Relaxed structures: Fm-3m ZrO2(110) on Pnma Cs2S(100)

6 cells of ZrO2(110) on 2 of Cs2S(100), with [001] along [001]; the film is strained by +2.5% and −0.7% in the plane and +0.0% along its normal. The learned potential PET-MAD placed the film on the substrate, for up to three pairs of terminations. DFT then relaxed up to 6 Å on each side of the interface, with the rest of the substrate held and the rest of the film rigid, and the same atoms of each slab alone.

The interface (40 Cs, 132 O, 20 S and 66 Zr atoms), relaxed in r2SCAN+rVV10:
258
Lattice="0 10.4148 0 -10.7079 0 0 0 0 53.76" pbc="T T F"
Cs -9.362 7.256 6.584
Cs -4.008 7.256 6.584
Cs -9.373 1.041 6.92
Cs -4.019 1.041 6.92
S -6.7 9.224 7.989
S -1.347 9.224 7.989
S -9.369 4.094 8.239
S -4.015 4.094 8.239
Cs -6.689 5.867 9.123
Cs -1.335 5.867 9.123
Cs -6.691 1.847 9.934
Cs -1.337 1.847 9.934
Cs -9.366 8.659 10.479
Cs -4.012 8.659 10.479
Cs -9.366 4.43 11.661
Cs -4.012 4.43 11.661
S -9.369 1.16 12.387
S -4.016 1.16 12.387
S -6.692 6.367 12.519
S -1.339 6.367 12.519
Cs -6.692 9.656 13.314
Cs -1.339 9.656 13.314
Cs -6.692 3.384 14.351
Cs -1.339 3.384 14.351
Cs -9.369 7.031 14.789
Cs -4.016 7.031 14.789
Cs -9.369 0.759 15.826
Cs -4.016 0.759 15.826
S -9.369 4.048 16.621
S -4.016 4.048 16.621
S -6.692 9.255 16.753
S -1.339 9.255 16.753
Cs -6.692 5.966 17.549
Cs -1.339 5.966 17.549
Cs -6.692 1.823 18.585
Cs -1.339 1.823 18.585
Cs -9.369 8.592 19.024
Cs -4.016 8.592 19.024
Cs -9.369 4.449 20.06
Cs -4.016 4.449 20.06
S -9.369 1.16 20.856
S -4.016 1.16 20.856
S -6.692 6.367 20.988
S -1.339 6.367 20.988
Cs -1.279 9.613 21.746
Cs -6.757 9.604 21.814
Cs -6.571 3.357 22.73
Cs -1.443 3.361 22.757
Cs -4.009 6.995 23.311
Cs -9.378 7.038 23.903
Cs -4.01 0.476 24.161
Cs -9.34 0.814 24.578
S -4.024 3.951 24.898
S -1.259 9.267 25.147
S -6.706 9.261 25.299
S -9.451 4.039 26.415
Cs -1.712 6.298 26.446
Cs -6.348 6.255 26.49
Cs -1.684 1.845 26.59
Cs -6.33 1.866 26.639
O -7.709 0.211 28.948
O -4.13 0.204 28.875
O -4.141 2.906 28.937
O -7.73 8.121 28.892
O -4.13 8.126 28.874
O -0.554 8.126 28.893
O -0.569 0.216 28.96
O -7.59 2.932 28.973
O -0.667 2.942 28.977
Zr -9.473 4.057 28.981
O -7.583 5.407 28.99
O -4.142 5.417 29.013
O -0.689 5.411 28.98
Zr -9.492 9.275 29.221
Zr -5.938 9.265 29.16
Zr -2.341 9.269 29.192
Zr -5.885 4.08 29.372
Zr -2.389 4.081 29.353
Zr -7.716 1.524 30.544
Zr -4.135 1.465 30.516
Zr -0.551 1.537 30.55
Zr -7.724 6.716 30.533
Zr -0.551 6.709 30.527
O -9.483 2.648 30.626
Zr -4.137 6.774 30.571
O -9.492 5.321 30.713
O -5.932 7.907 30.71
O -2.341 7.909 30.732
O -9.488 0.108 30.811
O -5.895 0.1 30.767
O -2.379 0.107 30.783
O -9.494 7.908 30.76
O -5.88 2.685 30.868
O -2.393 2.687 30.853
O -5.898 5.37 30.89
O -2.375 5.364 30.879
O -7.69 0.878 32.596
O -4.139 0.883 32.599
O -0.577 0.878 32.597
O -7.742 6.095 32.597
O -4.132 6.112 32.621
O -0.535 6.093 32.596
O -7.721 3.503 32.695
O -0.55 3.499 32.685
Zr -9.49 4.54 32.721
O -7.699 8.713 32.708
O -4.138 8.711 32.674
O -0.571 8.714 32.717
O -4.134 3.528 32.782
Zr -5.923 4.503 32.79
Zr -2.347 4.505 32.786
Zr -9.49 9.714 32.763
Zr -5.921 9.73 32.754
Zr -2.351 9.727 32.758
O -9.49 0.557 34.458
O -5.92 0.557 34.458
O -2.351 0.557 34.458
Zr -7.705 1.862 34.458
Zr -4.136 1.862 34.458
Zr -0.566 1.862 34.458
O -9.49 3.165 34.458
O -5.92 3.165 34.458
O -2.351 3.165 34.458
O -9.49 5.765 34.458
O -5.92 5.765 34.458
O -2.351 5.765 34.458
Zr -7.705 7.069 34.458
Zr -4.136 7.069 34.458
Zr -0.566 7.069 34.458
O -9.49 8.372 34.458
O -5.92 8.372 34.458
O -2.351 8.372 34.458
O -7.705 0.561 36.254
O -4.136 0.561 36.254
O -0.566 0.561 36.254
O -7.705 3.161 36.254
O -4.136 3.161 36.254
O -0.566 3.161 36.254
Zr -9.489 4.465 36.254
Zr -5.92 4.465 36.254
Zr -2.351 4.465 36.254
O -7.705 5.768 36.254
O -4.136 5.768 36.254
O -0.566 5.768 36.254
O -7.705 8.368 36.254
O -4.136 8.368 36.254
O -0.566 8.368 36.254
Zr -9.489 9.673 36.254
Zr -5.92 9.673 36.254
Zr -2.351 9.673 36.254
O -9.49 0.557 38.051
O -5.92 0.557 38.051
O -2.351 0.557 38.051
Zr -7.705 1.862 38.051
Zr -4.136 1.862 38.051
Zr -0.566 1.862 38.051
O -9.49 3.165 38.051
O -5.92 3.165 38.051
O -2.351 3.165 38.051
O -9.49 5.765 38.051
O -5.92 5.765 38.051
O -2.351 5.765 38.051
Zr -7.705 7.069 38.051
Zr -4.136 7.069 38.051
Zr -0.566 7.069 38.051
O -9.49 8.372 38.051
O -5.92 8.372 38.051
O -2.351 8.372 38.051
O -7.705 0.561 39.847
O -4.136 0.561 39.847
O -0.566 0.561 39.847
O -7.705 3.161 39.847
O -4.136 3.161 39.847
O -0.566 3.161 39.847
Zr -9.489 4.465 39.847
Zr -5.92 4.465 39.847
Zr -2.351 4.465 39.847
O -7.705 5.768 39.847
O -4.136 5.768 39.847
O -0.566 5.768 39.847
O -7.705 8.368 39.847
O -4.136 8.368 39.847
O -0.566 8.368 39.847
Zr -9.489 9.673 39.847
Zr -5.92 9.673 39.847
Zr -2.351 9.673 39.847
O -9.49 0.557 41.644
O -5.92 0.557 41.644
O -2.351 0.557 41.644
Zr -7.705 1.862 41.644
Zr -4.136 1.862 41.644
Zr -0.566 1.862 41.644
O -9.49 3.165 41.644
O -5.92 3.165 41.644
O -2.351 3.165 41.644
O -9.49 5.765 41.644
O -5.92 5.765 41.644
O -2.351 5.765 41.644
Zr -7.705 7.069 41.644
Zr -4.136 7.069 41.644
Zr -0.566 7.069 41.644
O -9.49 8.372 41.644
O -5.92 8.372 41.644
O -2.351 8.372 41.644
Zr -9.49 4.466 43.349
Zr -5.921 4.466 43.349
Zr -2.352 4.466 43.349
Zr -9.49 9.673 43.349
Zr -5.921 9.673 43.349
Zr -2.352 9.673 43.349
O -7.705 0.557 43.427
O -4.135 0.557 43.427
O -0.566 0.557 43.427
O -7.705 3.173 43.428
O -4.136 3.173 43.428
O -0.567 3.173 43.428
O -7.705 5.764 43.427
O -4.135 5.764 43.427
O -0.566 5.764 43.427
O -7.705 8.381 43.428
O -4.136 8.381 43.428
O -0.567 8.381 43.428
O -9.489 0.561 45.222
O -5.92 0.561 45.222
O -2.351 0.561 45.222
O -9.489 3.144 45.225
O -5.919 3.144 45.225
O -2.35 3.144 45.225
O -9.489 5.769 45.222
O -5.92 5.769 45.222
O -2.351 5.769 45.222
O -9.489 8.351 45.225
O -5.919 8.351 45.225
O -2.35 8.351 45.225
Zr -7.703 1.861 45.425
Zr -4.134 1.861 45.425
Zr -0.565 1.861 45.425
Zr -7.703 7.068 45.425
Zr -4.134 7.068 45.425
Zr -0.565 7.068 45.425
Zr -9.489 4.464 46.778
Zr -5.919 4.464 46.778
Zr -2.35 4.464 46.778
Zr -9.489 9.671 46.778
Zr -5.919 9.671 46.778
Zr -2.35 9.671 46.778
O -7.704 0.506 47.056
O -4.135 0.506 47.056
O -0.566 0.506 47.056
O -7.705 3.23 47.056
O -4.136 3.23 47.056
O -0.566 3.23 47.056
O -7.704 5.714 47.056
O -4.135 5.714 47.056
O -0.566 5.714 47.056
O -7.705 8.437 47.056
O -4.136 8.437 47.056
O -0.566 8.437 47.056

The strained slab of Fm-3m ZrO2(110) alone (132 O and 66 Zr atoms), relaxed in r2SCAN+rVV10:
198
Lattice="0 10.4148 0 -10.7079 0 0 0 0 32" pbc="T T F"
O -7.701 1.06 6.917
O -4.131 1.06 6.917
O -0.562 1.06 6.916
O -7.701 6.268 6.917
O -4.131 6.267 6.917
O -0.562 6.268 6.916
O -7.701 3.806 6.988
O -4.131 3.806 6.988
O -0.562 3.805 6.988
O -7.701 9.013 6.988
O -4.131 9.013 6.988
O -0.562 9.013 6.988
Zr -9.486 5.119 7.274
Zr -5.916 5.119 7.274
Zr -2.346 5.119 7.274
Zr -9.485 10.326 7.274
Zr -5.916 10.326 7.274
Zr -2.347 10.326 7.274
Zr -7.701 2.452 8.514
Zr -4.131 2.452 8.515
Zr -0.562 2.451 8.514
Zr -7.701 7.659 8.514
Zr -4.131 7.659 8.514
Zr -0.562 7.659 8.514
O -9.485 1.28 8.77
O -5.916 1.28 8.769
O -2.347 1.28 8.769
O -9.485 3.83 8.834
O -5.916 3.83 8.834
O -2.347 3.83 8.834
O -9.486 6.488 8.769
O -5.916 6.487 8.77
O -2.347 6.488 8.769
O -9.485 9.037 8.834
O -5.916 9.037 8.834
O -2.347 9.037 8.834
O -7.701 2.956 10.631
O -4.131 2.956 10.631
O -0.562 2.955 10.631
O -7.701 8.163 10.631
O -4.131 8.163 10.631
O -0.562 8.163 10.631
O -7.701 0.327 10.773
O -4.132 0.327 10.773
O -0.563 0.327 10.773
Zr -9.486 4.516 10.828
Zr -5.917 4.516 10.828
Zr -2.347 4.516 10.828
O -7.701 5.534 10.773
O -4.132 5.534 10.773
O -0.563 5.534 10.773
Zr -9.486 9.723 10.828
Zr -5.917 9.723 10.828
Zr -2.347 9.723 10.828
O -9.486 0.647 12.502
O -5.917 0.647 12.502
O -2.347 0.647 12.502
Zr -7.701 1.952 12.502
Zr -4.132 1.952 12.502
Zr -0.562 1.952 12.502
O -9.486 3.255 12.502
O -5.917 3.255 12.502
O -2.347 3.255 12.502
O -9.486 5.855 12.502
O -5.917 5.855 12.502
O -2.347 5.855 12.502
Zr -7.701 7.159 12.502
Zr -4.132 7.159 12.502
Zr -0.562 7.159 12.502
O -9.486 8.462 12.502
O -5.917 8.462 12.502
O -2.347 8.462 12.502
O -7.701 0.651 14.298
O -4.132 0.651 14.298
O -0.563 0.651 14.298
O -7.701 3.251 14.298
O -4.132 3.251 14.298
O -0.563 3.251 14.298
Zr -9.486 4.555 14.298
Zr -5.916 4.555 14.298
Zr -2.347 4.555 14.298
O -7.701 5.858 14.298
O -4.132 5.858 14.298
O -0.563 5.858 14.298
O -7.701 8.458 14.298
O -4.132 8.458 14.298
O -0.563 8.458 14.298
Zr -9.486 9.763 14.298
Zr -5.916 9.763 14.298
Zr -2.347 9.763 14.298
O -9.486 0.647 16.095
O -5.917 0.647 16.095
O -2.347 0.647 16.095
Zr -7.701 1.952 16.095
Zr -4.132 1.952 16.095
Zr -0.562 1.952 16.095
O -9.486 3.255 16.095
O -5.917 3.255 16.095
O -2.347 3.255 16.095
O -9.486 5.855 16.095
O -5.917 5.855 16.095
O -2.347 5.855 16.095
Zr -7.701 7.159 16.095
Zr -4.132 7.159 16.095
Zr -0.562 7.159 16.095
O -9.486 8.462 16.095
O -5.917 8.462 16.095
O -2.347 8.462 16.095
O -7.701 0.651 17.891
O -4.132 0.651 17.891
O -0.563 0.651 17.891
O -7.701 3.251 17.891
O -4.132 3.251 17.891
O -0.563 3.251 17.891
Zr -9.486 4.555 17.891
Zr -5.916 4.555 17.891
Zr -2.347 4.555 17.891
O -7.701 5.858 17.891
O -4.132 5.858 17.891
O -0.563 5.858 17.891
O -7.701 8.458 17.891
O -4.132 8.458 17.891
O -0.563 8.458 17.891
Zr -9.486 9.763 17.891
Zr -5.916 9.763 17.891
Zr -2.347 9.763 17.891
O -9.486 0.647 19.688
O -5.917 0.647 19.688
O -2.347 0.647 19.688
Zr -7.701 1.952 19.688
Zr -4.132 1.952 19.688
Zr -0.562 1.952 19.688
O -9.486 3.255 19.688
O -5.917 3.255 19.688
O -2.347 3.255 19.688
O -9.486 5.855 19.688
O -5.917 5.855 19.688
O -2.347 5.855 19.688
Zr -7.701 7.159 19.688
Zr -4.132 7.159 19.688
Zr -0.562 7.159 19.688
O -9.486 8.462 19.688
O -5.917 8.462 19.688
O -2.347 8.462 19.688
Zr -9.486 4.556 21.393
Zr -5.917 4.556 21.393
Zr -2.348 4.556 21.393
Zr -9.486 9.763 21.393
Zr -5.917 9.763 21.393
Zr -2.348 9.763 21.393
O -7.701 0.647 21.471
O -4.131 0.647 21.471
O -0.562 0.647 21.471
O -7.702 3.263 21.472
O -4.132 3.263 21.472
O -0.563 3.263 21.472
O -7.701 5.854 21.471
O -4.131 5.854 21.471
O -0.562 5.854 21.471
O -7.702 8.471 21.472
O -4.132 8.471 21.472
O -0.563 8.471 21.472
O -9.486 0.651 23.266
O -5.917 0.651 23.266
O -2.347 0.651 23.266
O -9.485 3.234 23.269
O -5.916 3.234 23.269
O -2.346 3.234 23.269
O -9.486 5.859 23.266
O -5.917 5.859 23.266
O -2.347 5.859 23.266
O -9.485 8.441 23.269
O -5.916 8.441 23.269
O -2.346 8.441 23.269
Zr -7.7 1.951 23.469
Zr -4.13 1.951 23.469
Zr -0.561 1.951 23.469
Zr -7.7 7.158 23.469
Zr -4.13 7.158 23.469
Zr -0.561 7.158 23.469
Zr -9.485 4.554 24.822
Zr -5.916 4.554 24.822
Zr -2.346 4.554 24.822
Zr -9.485 9.761 24.822
Zr -5.916 9.761 24.822
Zr -2.346 9.761 24.822
O -7.701 0.597 25.1
O -4.131 0.597 25.1
O -0.562 0.597 25.1
O -7.701 3.32 25.101
O -4.132 3.32 25.101
O -0.563 3.32 25.101
O -7.701 5.804 25.1
O -4.131 5.804 25.1
O -0.562 5.804 25.1
O -7.701 8.527 25.101
O -4.132 8.527 25.101
O -0.563 8.527 25.101

The interface (40 Cs, 132 O, 20 S and 66 Zr atoms), relaxed in r2SCAN+rVV10:
258
Lattice="0 10.4148 0 -10.7079 0 0 0 0 56" pbc="T T F"
Cs -6.689 3.322 7.002
Cs -1.335 3.322 7.002
Cs -9.367 0.136 7.87
Cs -4.013 0.136 7.87
S -9.371 3.793 8.878
S -4.017 3.793 8.878
S -6.695 9.387 9.354
S -1.341 9.387 9.354
Cs -6.687 6.098 9.799
Cs -1.333 6.098 9.799
Cs -6.69 1.869 10.994
Cs -1.336 1.869 10.994
Cs -9.368 8.602 11.52
Cs -4.014 8.602 11.52
Cs -9.364 4.422 12.373
Cs -4.01 4.422 12.373
S -9.369 1.16 13.255
S -4.016 1.16 13.255
S -6.692 6.367 13.387
S -1.339 6.367 13.387
Cs -6.692 9.656 14.183
Cs -1.339 9.656 14.183
Cs -6.692 3.384 15.219
Cs -1.339 3.384 15.219
Cs -9.369 7.031 15.658
Cs -4.016 7.031 15.658
Cs -9.369 0.759 16.694
Cs -4.016 0.759 16.694
S -9.369 4.048 17.49
S -4.016 4.048 17.49
S -6.692 9.255 17.622
S -1.339 9.255 17.622
Cs -6.692 5.966 18.418
Cs -1.339 5.966 18.418
Cs -6.692 1.823 19.454
Cs -1.339 1.823 19.454
Cs -9.369 8.592 19.893
Cs -4.016 8.592 19.893
Cs -9.369 4.449 20.929
Cs -4.016 4.449 20.929
S -9.369 1.16 21.724
S -4.016 1.16 21.724
S -6.692 6.367 21.856
S -1.339 6.367 21.856
Cs -1.339 9.67 22.723
Cs -6.691 9.669 22.755
Cs -6.687 3.473 23.69
Cs -1.342 3.472 23.698
Cs -4.002 7.111 24.144
Cs -9.382 7.118 24.152
Cs -9.374 0.924 25.37
Cs -4.007 0.928 25.386
S -9.358 4.272 25.939
S -4.024 4.278 25.94
S -1.328 9.087 26.172
S -6.699 9.105 26.264
Cs -1.325 5.348 27.421
Cs -6.707 5.266 27.482
Cs -9.355 8.429 28.049
Cs -4.024 8.386 27.997
O -1.171 7.102 30.748
O -8.313 1.895 30.781
O -4.74 1.892 30.779
O -1.171 1.907 30.785
O -1.174 4.641 30.837
O -8.313 7.106 30.752
O -4.741 7.107 30.758
O -8.338 9.84 30.804
O -4.72 9.838 30.799
O -1.165 9.851 30.834
O -8.301 4.644 30.853
O -4.75 4.646 30.859
Zr -10.104 0.769 31.118
Zr -6.528 0.76 31.078
Zr -2.947 0.766 31.109
Zr -10.096 5.941 31.125
Zr -2.957 5.944 31.128
Zr -6.526 5.954 31.141
Zr -8.306 3.288 32.383
Zr -4.746 3.286 32.382
Zr -1.174 3.294 32.384
Zr -8.315 8.512 32.359
Zr -4.738 8.514 32.359
Zr -1.171 8.505 32.361
O -10.096 2.127 32.632
O -6.526 2.122 32.606
O -2.957 2.125 32.625
O -10.095 7.335 32.607
O -6.527 7.344 32.618
O -2.957 7.337 32.609
O -6.526 9.898 32.65
O -10.099 4.673 32.689
O -6.528 4.672 32.7
O -2.952 4.673 32.691
O -10.092 9.89 32.679
O -2.96 9.892 32.672
O -8.313 3.828 34.48
O -4.739 3.828 34.48
O -1.172 3.828 34.481
O -8.304 9.037 34.467
O -4.747 9.037 34.466
O -1.174 9.036 34.469
O -8.309 1.202 34.604
O -4.743 1.202 34.603
O -1.173 1.201 34.607
O -8.312 6.409 34.611
O -4.741 6.409 34.61
O -1.172 6.408 34.608
Zr -10.096 0.188 34.665
Zr -6.527 0.186 34.659
Zr -2.957 0.188 34.664
Zr -10.095 5.394 34.673
Zr -6.527 5.395 34.675
Zr -2.958 5.395 34.673
O -10.096 1.532 36.343
O -6.527 1.532 36.343
O -2.957 1.532 36.343
Zr -8.311 2.836 36.343
Zr -4.742 2.836 36.343
Zr -1.172 2.836 36.343
O -10.096 4.139 36.343
O -6.527 4.139 36.343
O -2.957 4.139 36.343
O -10.096 6.739 36.343
O -6.527 6.739 36.343
O -2.957 6.739 36.343
Zr -8.311 8.043 36.343
Zr -4.742 8.043 36.343
Zr -1.172 8.043 36.343
O -10.096 9.347 36.343
O -6.527 9.347 36.343
O -2.957 9.347 36.343
Zr -10.096 0.232 38.14
Zr -6.526 0.232 38.14
Zr -2.957 0.232 38.14
O -8.311 1.535 38.14
O -4.742 1.535 38.14
O -1.173 1.535 38.14
O -8.311 4.135 38.14
O -4.742 4.135 38.14
O -1.173 4.135 38.14
Zr -10.096 5.44 38.14
Zr -6.526 5.44 38.14
Zr -2.957 5.44 38.14
O -8.311 6.743 38.14
O -4.742 6.743 38.14
O -1.173 6.743 38.14
O -8.311 9.343 38.14
O -4.742 9.343 38.14
O -1.173 9.343 38.14
O -10.096 1.532 39.936
O -6.527 1.532 39.936
O -2.957 1.532 39.936
Zr -8.311 2.836 39.936
Zr -4.742 2.836 39.936
Zr -1.172 2.836 39.936
O -10.096 4.139 39.936
O -6.527 4.139 39.936
O -2.957 4.139 39.936
O -10.096 6.739 39.936
O -6.527 6.739 39.936
O -2.957 6.739 39.936
Zr -8.311 8.043 39.936
Zr -4.742 8.043 39.936
Zr -1.172 8.043 39.936
O -10.096 9.347 39.936
O -6.527 9.347 39.936
O -2.957 9.347 39.936
Zr -10.096 0.232 41.733
Zr -6.526 0.232 41.733
Zr -2.957 0.232 41.733
O -8.311 1.535 41.733
O -4.742 1.535 41.733
O -1.173 1.535 41.733
O -8.311 4.135 41.733
O -4.742 4.135 41.733
O -1.173 4.135 41.733
Zr -10.096 5.44 41.733
Zr -6.526 5.44 41.733
Zr -2.957 5.44 41.733
O -8.311 6.743 41.733
O -4.742 6.743 41.733
O -1.173 6.743 41.733
O -8.311 9.343 41.733
O -4.742 9.343 41.733
O -1.173 9.343 41.733
O -10.096 1.532 43.529
O -6.527 1.532 43.529
O -2.957 1.532 43.529
Zr -8.311 2.836 43.529
Zr -4.742 2.836 43.529
Zr -1.172 2.836 43.529
O -10.096 4.139 43.529
O -6.527 4.139 43.529
O -2.957 4.139 43.529
O -10.096 6.739 43.529
O -6.527 6.739 43.529
O -2.957 6.739 43.529
Zr -8.311 8.043 43.529
Zr -4.742 8.043 43.529
Zr -1.172 8.043 43.529
O -10.096 9.347 43.529
O -6.527 9.347 43.529
O -2.957 9.347 43.529
Zr -10.096 0.233 45.234
Zr -6.527 0.233 45.234
Zr -2.958 0.233 45.234
Zr -10.096 5.44 45.234
Zr -6.527 5.44 45.234
Zr -2.958 5.44 45.234
O -8.311 1.531 45.312
O -4.741 1.531 45.312
O -1.172 1.531 45.312
O -8.311 4.148 45.313
O -4.742 4.148 45.313
O -1.173 4.148 45.313
O -8.311 6.739 45.312
O -4.741 6.739 45.312
O -1.172 6.739 45.312
O -8.311 9.355 45.313
O -4.742 9.355 45.313
O -1.173 9.355 45.313
O -10.096 1.535 47.107
O -6.526 1.535 47.107
O -2.957 1.535 47.107
O -10.095 4.119 47.111
O -6.526 4.119 47.111
O -2.956 4.119 47.111
O -10.096 6.743 47.107
O -6.526 6.743 47.107
O -2.957 6.743 47.107
O -10.095 9.326 47.111
O -6.526 9.326 47.111
O -2.956 9.326 47.111
Zr -8.31 2.835 47.31
Zr -4.74 2.835 47.31
Zr -1.171 2.835 47.31
Zr -8.31 8.042 47.31
Zr -4.74 8.042 47.31
Zr -1.171 8.042 47.31
Zr -10.095 0.231 48.664
Zr -6.526 0.231 48.664
Zr -2.956 0.231 48.664
Zr -10.095 5.438 48.664
Zr -6.526 5.438 48.664
Zr -2.956 5.438 48.664
O -8.31 1.481 48.941
O -4.741 1.481 48.941
O -1.172 1.481 48.941
O -8.311 4.204 48.942
O -4.742 4.204 48.942
O -1.173 4.204 48.942
O -8.31 6.688 48.941
O -4.741 6.688 48.941
O -1.172 6.688 48.941
O -8.311 9.412 48.942
O -4.742 9.412 48.942
O -1.173 9.412 48.942
